Relaxed structures: amorphous Ge25In15Te33Se27

A learned potential made each cell by melting and quenching, and DFT then relaxed it at 0 K.

A cell of the glass, with its volume free (Ge24In14Se26Te32), relaxed in r2SCAN+rVV10:
96
Lattice="14.3673 0 0 0 14.3673 0 0 0 14.3673" pbc="T T T"
Te 2.665 11.305 0.163
Se 14.092 3.11 0.326
Ge 5.245 12.5 0.348
Se 8.552 12.431 0.659
Ge 11.366 1.318 1.117
Ge 8.612 6.93 1.324
Te 0.14 7.678 1.404
In 6.999 9.18 1.693
Ge 9.236 0.044 1.845
Te 6.883 1.322 1.881
Ge 8.215 3.599 1.985
Se 10.839 6.876 2.144
Ge 0.223 13.726 2.081
Te 2.787 4.932 2.307
Te 4.583 7.939 2.379
Ge 0.756 3.284 2.484
Se 11.736 11.075 2.547
Ge 3.598 10.398 2.568
Se 5.359 12.011 2.829
Se 10.348 3.086 3.026
Se 12.674 0.559 3.142
Te 1.959 1.075 3.13
Te 6.993 5.56 3.116
In 13.84 9.655 3.19
In 10.572 8.911 3.716
Se 13.611 4.276 4.014
Te 8.105 10.025 4.139
Te 1.511 11.389 4.166
Se 9.128 13.737 4.201
In 11.692 12.792 4.575
Ge 9.662 1.653 4.906
Te 3.617 4.123 4.856
Se 1.853 7.389 5.196
Se 12.693 8.424 5.292
Se 7.637 2.68 5.489
Se 3.733 13.961 5.529
Ge 4.206 6.768 5.74
Ge 7.533 7.135 5.942
In 0.932 4.233 5.969
Ge 2.165 9.562 6.032
Te 14.029 12.633 6.173
Te 10.139 6.168 6.259
Te 4.694 9.996 6.266
Te 11.337 1.879 6.82
Se 0.665 1.792 7.221
Te 10.422 11.924 7.234
Ge 4.52 12.443 7.222
In 12.653 10.197 7.269
Ge 2.865 0.827 7.384
In 6.727 1.179 7.467
Te 6.639 5.152 7.645
Te 6.989 12.802 7.687
In 9.333 3.847 7.768
Se 4.481 2.458 7.896
Te 7.72 9.084 8.106
Te 14.094 5.534 8.252
Te 0.967 9.815 8.372
Te 3.975 6.171 8.58
In 9.895 7.504 8.809
Te 2.554 13.127 9.026
Ge 1.567 7.317 9.152
Ge 10.942 13.77 9.301
Se 8.403 1.953 9.366
Se 12.016 8.797 9.539
In 0.254 3.033 9.647
In 5.695 8.107 9.829
Te 13.565 13.07 10.041
Se 10.094 5.269 10.219
Se 3.991 9.983 10.385
Se 2.662 3.049 10.745
Te 6.548 3.298 10.875
Te 9.347 11.884 10.903
Te 12.321 2.427 11.122
In 3.396 0.523 11.236
Ge 11.853 10.527 11.486
Ge 8.12 5.253 11.574
Ge 0.96 7.438 11.572
Te 5.893 13.812 11.554
Se 7.159 7.358 11.942
Ge 13.424 0.271 12.145
Se 0.225 9.648 12.202
Se 13.447 6.203 12.356
Se 9.336 1.274 12.903
In 3.944 9.359 12.911
Te 2.988 6.72 13.04
Ge 9.628 13.3 13.058
In 6.692 1.459 13.294
Ge 2.635 3.48 13.332
Se 10.988 9.097 13.411
Te 6.546 10.305 13.537
Te 5.32 3.974 13.61
Ge 13.164 8.251 13.619
Se 2.841 0.896 13.837
Te 12.09 13.164 13.887
Te 9.256 4.768 14.099
Ge 0.446 0.787 14.265

A cell of the glass, with its volume free (Ge25In16Se27Te33), relaxed in r2SCAN+rVV10:
101
Lattice="14.5382 0 0 0 14.5382 0 0 0 14.5382" pbc="T T T"
In 11.753 0.392 0.132
Se 8.363 6.089 0.169
Ge 3.871 1.28 0.642
Se 13.94 13.257 0.791
Te 0.48 5.848 0.854
Ge 10.753 7.144 0.852
Se 6.339 11.708 1.089
Ge 8.366 8.327 1.33
Te 5.536 8.678 1.286
Ge 6.941 14.07 1.297
Te 12.12 9.922 1.375
Ge 3.282 7.018 1.539
Te 2.155 10.15 1.757
Te 4.628 4.569 1.945
Te 9.441 13.562 1.911
Te 1.251 1.665 2.136
Te 11.88 5.138 2.174
In 3.996 12.441 2.299
Se 5.394 0.204 2.942
Te 12.295 1.614 2.859
Te 8.049 2.799 3.102
In 14.181 11.213 3.083
Ge 2.529 3.578 3.378
Ge 9.88 1.037 3.581
Ge 9.709 4.783 3.593
Te 8.058 6.883 3.674
Ge 2.72 9.477 4.242
Se 11.891 12.54 4.169
Se 1.111 13.296 4.225
Se 4.221 7.569 4.3
Te 0.947 5.4 4.419
Se 11.619 8.883 4.646
Se 8.372 11.03 4.894
Te 4.249 11.461 5.075
Se 3.524 2.349 5.163
Te 0.33 9.351 5.26
Ge 10.681 10.903 5.436
In 13.533 14.123 5.543
Te 13.456 2.33 5.673
Se 9.861 0.467 5.873
Ge 2.958 6.184 5.851
In 9.887 7.405 5.865
Te 10.45 4.697 6.123
Se 5.899 14.48 6.252
Te 6.861 4.555 6.372
Ge 1.831 12.054 6.362
Ge 4.278 4.173 6.513
In 7.772 1.843 6.635
In 7.49 12.472 6.905
Ge 6.682 8.595 7.388
Se 13.476 6.339 7.622
Se 2.451 14.332 7.635
Te 2.787 7.805 7.797
Ge 10.618 10.703 7.918
Se 13.242 12.912 7.856
Te 0.339 2.615 8.142
Se 9.196 8.652 8.083
Se 5.875 10.804 8.318
In 4.99 0.893 8.616
Te 3.841 3.541 9.014
Te 9.338 12.662 9.011
Ge 0.381 7.68 9.129
Ge 13.488 4.624 9.242
Se 7.47 1.576 9.257
Ge 6.684 4.383 9.322
Se 2.271 10.882 9.295
In 13.431 0.509 9.364
Te 12.268 9.574 9.575
Te 6.02 7.175 9.67
Ge 2.513 13.186 9.702
Te 10.841 1.352 9.807
Te 9.411 5.554 9.879
In 14.33 11.34 9.957
Ge 11.309 3.837 10.266
In 7.156 10.892 10.623
Se 4.578 13.744 10.645
Te 0.86 5.487 10.894
Te 0.509 13.8 11.369
Te 9.169 9.423 11.966
Se 4.782 10.163 11.975
Se 6.569 4.206 12.122
In 7.732 6.819 12.142
Se 7.568 13.027 12.215
Ge 7.889 1.96 12.256
Te 11.373 12.816 12.539
Te 2.851 2.428 12.662
Ge 11.65 3.856 12.69
Te 0.404 10.046 12.715
Te 11.639 6.586 12.892
Se 13.368 2.166 13.046
In 14.417 7.207 12.997
Ge 5.545 8.19 13.226
Se 3.396 6.96 13.276
In 5.19 12.426 13.297
In 4.406 4.529 13.572
Ge 9.101 11.616 13.696
Ge 13.076 11.425 14.07
Se 6.393 1.21 14.207
Te 9.826 2.74 14.163
In 0.8 3.282 14.384
Se 3.075 13.515 14.448

A cell of the glass, with its volume free (Ge25In14Se27Te33), relaxed in r2SCAN+rVV10:
99
Lattice="14.5306 0 0 0 14.5306 0 0 0 14.5306" pbc="T T T"
Se 6.925 4.949 0.027
Se 12.766 3.041 0.343
Te 11.435 7.044 0.259
Ge 12.208 11.409 0.349
Te 5.47 0.529 0.373
Ge 3.374 6.145 0.406
Se 13.124 13.801 0.713
Se 8.143 7.841 0.78
Te 9.306 12.136 0.931
Se 0.92 6.315 1.294
Te 2.473 12.2 1.318
Ge 10.849 2.316 1.402
Ge 7.514 1.447 1.602
In 1.616 9.234 1.746
Se 1.302 1.548 1.808
Se 4.151 8.459 1.847
Ge 7.507 3.855 1.984
Ge 0.583 13.861 2.03
Se 9.814 4.128 2.705
Se 13.149 10.583 2.663
Te 3.532 4.504 2.752
In 12.314 8.105 2.793
Te 11.11 0.139 2.942
Ge 3.406 1.656 3.245
In 7.798 8.39 3.257
Ge 5.957 4.625 3.692
Se 7.062 10.844 3.711
Te 8.45 0.5 3.949
Te 13.243 5.75 3.927
In 2.403 11.907 4.185
Se 10.199 8.499 4.271
In 3.912 8.029 4.39
Se 1.451 9.476 4.422
Te 0.037 13.533 4.609
Se 6.374 6.751 4.741
Te 4.58 13.573 4.696
Ge 13.201 11.126 5.108
In 9.594 2.823 5.426
Te 12.359 2.111 5.464
Se 6.077 3.111 5.457
Se 10.563 11.88 5.48
Te 2.058 2.193 5.699
In 11.205 6.426 5.668
Te 2.402 6.054 5.766
Ge 6.89 10.523 6.024
Se 4.631 9.76 6.325
Se 9.191 5.137 6.538
Ge 3.467 0.26 6.751
In 4.126 4.002 7.037
Ge 10.394 10.044 7.066
Se 8.265 8.917 7.159
Te 12.404 8.447 7.362
Te 6.94 12.693 7.453
In 9.884 13.464 7.651
Te 12.833 3.691 7.803
Te 12.752 13.998 7.881
Te 8.849 1.58 7.992
Te 1.768 7.557 8.012
Te 2.115 12.97 8.031
Se 5.165 1.324 8.096
Se 5.907 5.888 8.361
In 4.473 8.141 8.469
Ge 10.274 3.673 9.039
Te 2.321 3.803 9.343
Se 10.376 11.197 9.259
In 13.152 1.559 9.746
Ge 7.251 11.155 9.724
Ge 12.599 12.157 9.763
Ge 12.672 6.806 9.952
Se 4.797 10.283 9.958
Te 0.372 10.975 9.961
Ge 2.604 14.388 10.198
Ge 4.098 1.844 10.251
Te 10.03 6.252 10.555
Ge 5.77 5.359 10.722
Se 6.942 3.337 11.03
Te 7.109 13.509 11.113
Te 10.929 2.183 11.308
Ge 3.389 5.168 11.325
Se 12.636 8.92 11.332
Te 0.535 0.685 11.615
Se 6.845 7.085 11.882
Te 2.491 7.523 11.985
Te 13.919 5.138 12.106
In 5.001 8.878 12.207
Te 3.327 12.855 12.172
Te 12.005 13.008 12.167
Ge 10.702 8.077 12.332
Se 8.927 9.803 12.303
Ge 0.642 12.41 12.346
In 9.248 12.602 12.589
Ge 11.469 4.286 13.044
Te 2.98 3.583 13.342
In 5.743 2.922 13.383
Te 0.195 9.56 13.849
Ge 14.014 6.98 14.018
Te 5.631 10.893 14.057
Se 9.206 1.47 14.433
Ge 8 10.038 14.526

A cell of the glass, with its volume free (Ge25In16Se27Te33), relaxed in r2SCAN+rVV10:
101
Lattice="14.7937 0 0 0 14.7937 0 0 0 14.7937" pbc="T T T"
Se 5.12 2.453 0.124
Se 1.55 0.05 0.227
Ge 2.797 6.645 0.249
Te 12.078 6.075 0.496
Se 0.774 11.115 0.578
Se 12.92 1.977 0.779
Te 8.949 1.602 0.896
Te 4.993 13.039 0.886
Se 1.3 3.955 1.249
Ge 13.536 11.853 1.595
Ge 7.541 3.593 1.735
Ge 2.141 9.556 1.811
Te 12.017 9.746 1.872
Te 9.153 12.228 1.962
In 7.318 14.375 1.973
Ge 11.657 0.218 2.159
In 0.394 1.556 2.183
Te 5.001 6.222 2.443
Ge 6.802 10.688 2.351
Ge 5.115 3.417 2.549
Ge 3.735 0.038 2.627
Se 8.556 8.601 2.629
Te 1.075 7.307 2.674
Te 9.166 4.846 3.389
Te 13.75 13.691 3.42
Ge 7.278 6.723 3.582
Te 3.678 10.521 3.706
In 13.556 8.431 3.866
Te 11.713 2.321 4.081
Te 5.932 0.386 4.213
Te 2.498 12.945 4.162
Se 11.582 6.854 4.543
Te 1.5 1.773 4.744
Ge 9.194 12.635 4.726
Ge 8.636 9.44 4.935
Se 6.998 11.223 4.908
Se 10.527 10.643 5.511
Se 14.649 10.054 5.558
Ge 11.229 0.301 5.834
In 13.955 2.883 5.801
Se 8.889 1.145 6.05
In 8.427 3.75 5.976
Te 7.518 7.439 6.122
Te 5.632 3.428 6.338
Se 3.812 6.942 6.541
Ge 12.167 6.251 6.71
Se 14.294 5.299 6.845
Te 3.242 11.174 7.589
Ge 13.927 9.531 7.713
Te 12.837 1.297 7.95
Te 10.082 5.074 7.909
Ge 4.623 5.243 7.93
Te 6.138 13.439 8.013
Se 11.795 8.337 8.056
Te 2 0.1 8.337
In 2.872 8.561 8.312
In 8.418 0.205 8.457
Te 13.786 12.078 8.465
In 4.806 1.376 9.039
Se 0.394 8.041 8.971
Te 2.778 3.859 9.107
Te 7.332 9.503 9.071
Ge 1.559 12.418 9.065
In 11.712 3.339 9.536
Te 10.558 13.652 9.57
Te 6.495 5.77 9.699
Se 7.544 2.264 9.778
Ge 6.7 11.846 10.008
In 12.335 7.556 10.665
Te 13.517 5.049 10.869
Se 3.21 8.199 10.922
In 1.686 0.4 11.139
Ge 8.779 12.554 11.083
In 1.895 5.589 11.208
Se 9.744 6.812 11.195
Se 13.749 0.313 11.266
Ge 8.339 8.81 11.395
Ge 13.474 12.464 11.394
Ge 5.177 7.047 11.525
Se 5.028 11.504 11.605
Te 1.479 12.251 11.724
Se 4.28 0.945 11.82
Ge 8.047 2.009 12.172
Te 10.685 2.66 12.162
Se 1.218 2.906 12.187
Te 13.373 9.449 12.338
Te 9.786 10.64 12.486
In 5.402 13.696 12.946
Ge 6.198 3.786 13.033
Se 4.125 5.497 13.029
Se 6.644 8.236 12.952
Te 8.242 14.201 13.022
In 10.195 5.226 13.4
Se 0.752 6.56 13.475
In 13.971 0.301 13.849
Ge 14.307 4.41 14.148
In 2.578 2.421 14.312
Te 12.276 12.906 14.358
Se 7.729 5.151 14.6
Se 3.453 9.007 14.704
Ge 13.774 8.27 14.767

A cell of the glass, with its volume free (Ge25In14Se27Te33), relaxed in r2SCAN+rVV10:
99
Lattice="14.416 0 0 0 14.416 0 0 0 14.416" pbc="T T T"
Ge 10.891 1.158 0.242
Ge 6.581 1.496 0.203
Se 6.523 9.948 0.196
Se 10.017 11.11 0.225
Ge 11.401 3.591 0.28
Se 9.116 7.465 0.794
Se 5.417 6.162 0.915
Ge 0.467 10.089 0.941
In 14.204 13.959 0.931
Te 13.022 8.014 1.003
Se 3.323 2.112 1.598
Te 2.418 5.734 1.796
Te 6.219 13.522 1.85
Te 7.788 3.251 1.882
Ge 3.706 14.169 2.017
Te 13.003 11.73 2.107
Se 10.32 -0.001 2.234
In 7.014 7.487 2.487
Te 10.968 4.8 2.629
Se 14.149 1.415 2.769
Te 0.175 4.834 3.088
In 5.362 2.944 3.189
Ge 13.857 7.288 3.41
Ge 11.995 1.01 3.607
Te 1.522 8.858 3.824
Te 5.38 9.265 4.029
Te 9.422 10.08 4.019
Te 2.522 13 4.069
Se 4.623 5.08 4.513
Se 8.387 6.454 4.532
In 14.13 10.889 4.518
Ge 11.039 3.021 4.626
Se 5.601 0.816 4.805
Se 12.149 7.251 5.112
Ge 11.786 9.626 5.073
Se 11.984 13.669 5.241
Se 2.388 2.693 5.359
Te 8.754 1.777 5.451
Ge 5.436 11.738 5.54
Ge 1.655 0.454 5.733
Ge 6.614 5.424 5.712
In 7.726 8.877 6.089
Ge 9.354 12.224 6.106
In 3.693 8.094 6.203
Ge 4.343 1.821 6.504
Te 12.722 3.475 6.55
Te 1.345 6.622 6.593
Ge 13.942 13.916 6.552
Se 0.381 11.75 6.869
Ge 7.569 3.597 6.995
Se 7.322 11.339 7.248
Te 3.777 10.629 7.355
Ge 9.617 0.168 7.647
Te 5.955 7.066 7.643
Te 11.248 10.593 7.558
Te 3.17 14.342 7.933
Ge 11.602 1.642 8.216
Se 5.561 3.007 8.164
Te 9.741 8.383 8.298
Se 0.705 3.015 8.631
Te 9.227 4.715 8.594
Se 13.326 0.033 8.73
Ge 1.22 5.36 8.829
Se 8.12 0.569 9.437
Te 0.233 9.138 9.688
Ge 2.704 2.03 9.803
Te 13.204 5.735 9.887
Te 3.401 5.74 10.183
Ge 3.036 9.572 10.397
Te 5.981 10.956 10.503
Se 11.484 1.928 10.63
Ge 0.248 11.747 10.625
Te 10.125 11.951 10.646
In 8.89 2.798 10.688
In 8.419 9.414 10.763
Se 2.668 11.997 10.77
In 13.795 3.163 11.194
Se 1.082 0.983 11.425
Te 7.006 6.763 11.444
Te 5.246 0.713 11.556
Ge 13.781 7.603 11.667
Te 6.322 3.346 11.874
Se 11.433 8.07 12.112
In 11.701 10.605 12.571
Te 2.879 4.661 12.692
Se 10.202 4.608 12.923
In 8.809 12.762 12.95
Te 2.706 8.927 13.136
Se 14.123 11.234 13.094
Te 5.981 12.132 13.061
In 3.016 1.583 13.183
In 5.232 7.851 13.34
Se 8.839 0.925 13.369
Se 12.494 14.399 13.404
Ge 8.681 9.266 13.634
In 0.829 6.659 13.896
Te 13.937 3.813 13.994
Ge 7.864 5.368 13.989
Te 2.365 13.24 14.378

A cell of the glass, with its volume free (Ge25In16Se27Te33), relaxed in r2SCAN+rVV10:
101
Lattice="14.572 0 0 0 14.572 0 0 0 14.572" pbc="T T T"
Te 0.099 8.242 0.028
In 13.268 5.801 0.08
Te 7.244 1.922 0.182
Ge 4.8 0.685 0.364
Se 0.711 3.956 0.41
In 3.171 4.871 0.386
Ge 3.289 8.698 0.453
In 0.792 12.054 0.541
Ge 7.314 7.594 0.59
Te 11.99 1.884 0.757
Se 1.589 0.032 0.911
Se 5.876 9.479 0.96
Te 12.504 11.968 0.985
Se 6.966 5.332 1.204
Ge 9.445 8.46 1.473
Te 5.498 12.942 1.876
Te 3.956 2.723 2.08
Se 3.338 6.822 2.073
Ge 12.003 14.296 2.137
Ge 9.557 2.026 2.264
Te 2.223 10.428 2.331
Ge 0.771 7.937 2.597
Se 9.7 14.13 2.634
Se 9.973 6.538 2.816
Se 13.616 5.44 2.863
Ge 1.154 1.374 3.038
Te 9.061 10.437 3.149
Ge 6.256 10.386 3.298
Ge 13.177 2.687 3.353
Se 12.923 9.15 3.482
Ge 5.687 4.253 3.587
Ge 12.084 6.916 3.874
Se 13.598 14.561 3.911
Se 6.931 2.059 4.123
In 5.348 14.483 4.125
Te 6.239 7.649 4.503
Te 10.789 2.767 4.775
Te 2.718 0.126 5.028
Ge 8.857 8.411 5.09
Se 14.544 3.363 5.707
Te 3.652 4.753 5.654
Ge 13.964 9.351 5.695
Te 0.511 11.681 5.851
Te 1.217 7.531 6.002
Te 7.202 13.378 5.958
Se 11.049 13.245 6.096
Te 11.546 6.432 6.344
Ge 11.466 0.982 6.56
Te 8.042 4.585 6.619
In 7.44 1.535 6.769
In 2.497 2.378 6.929
Se 4.159 10.525 7.102
Ge 12.846 12.069 7.149
In 5.893 8.47 7.184
In 14.13 5.574 7.343
Te 11.916 9.614 7.254
Ge 13.598 2.003 7.442
Ge 5.533 4.537 7.427
Te 8.237 10.008 7.363
Ge 6.208 11.815 8.064
Se 0.83 0.765 8.243
Se 9.808 1.442 8.291
Te 5.169 2.178 8.459
Se 12.612 3.706 8.942
Se 1.725 4.426 8.921
Te 5.559 6.483 9.21
Te 2.193 7.914 9.195
Ge 2.786 10.771 9.241
In 8.363 5.459 9.342
Se 3.16 13.225 9.308
Te 13.281 13.144 9.444
Ge 14.1 7.295 9.722
Te 10.403 7.26 9.76
In 9.932 13.906 9.961
Ge 0.273 11.069 10.257
Ge 14.526 3.821 10.435
Se 6.252 9.618 10.438
Te 10.249 11.099 10.492
Te 7.042 14.069 10.568
Se 13.42 9.287 10.985
Te 8.206 3.398 11.188
Ge 4.098 10.136 11.257
Se 14.003 1.859 11.629
In 7.607 11.484 11.617
Ge 2.996 13.649 11.645
Se 14.421 5.823 11.691
Te 2.744 8.065 11.941
Te 3.636 1.653 12.117
Se 10.856 0.217 12.325
Te 0.492 12.813 12.379
In 9.979 6.905 12.479
Se 4.157 4.638 12.584
Se 7.337 7.336 12.797
In 8.308 0.062 13.06
Te 4.393 11.93 13.111
In 10.848 12.173 13.129
In 6.714 4.597 13.207
In 1.176 1.859 13.524
Te 10.992 4.606 13.593
Te 10.973 9.033 14.034
Se 8.346 12.14 14.071
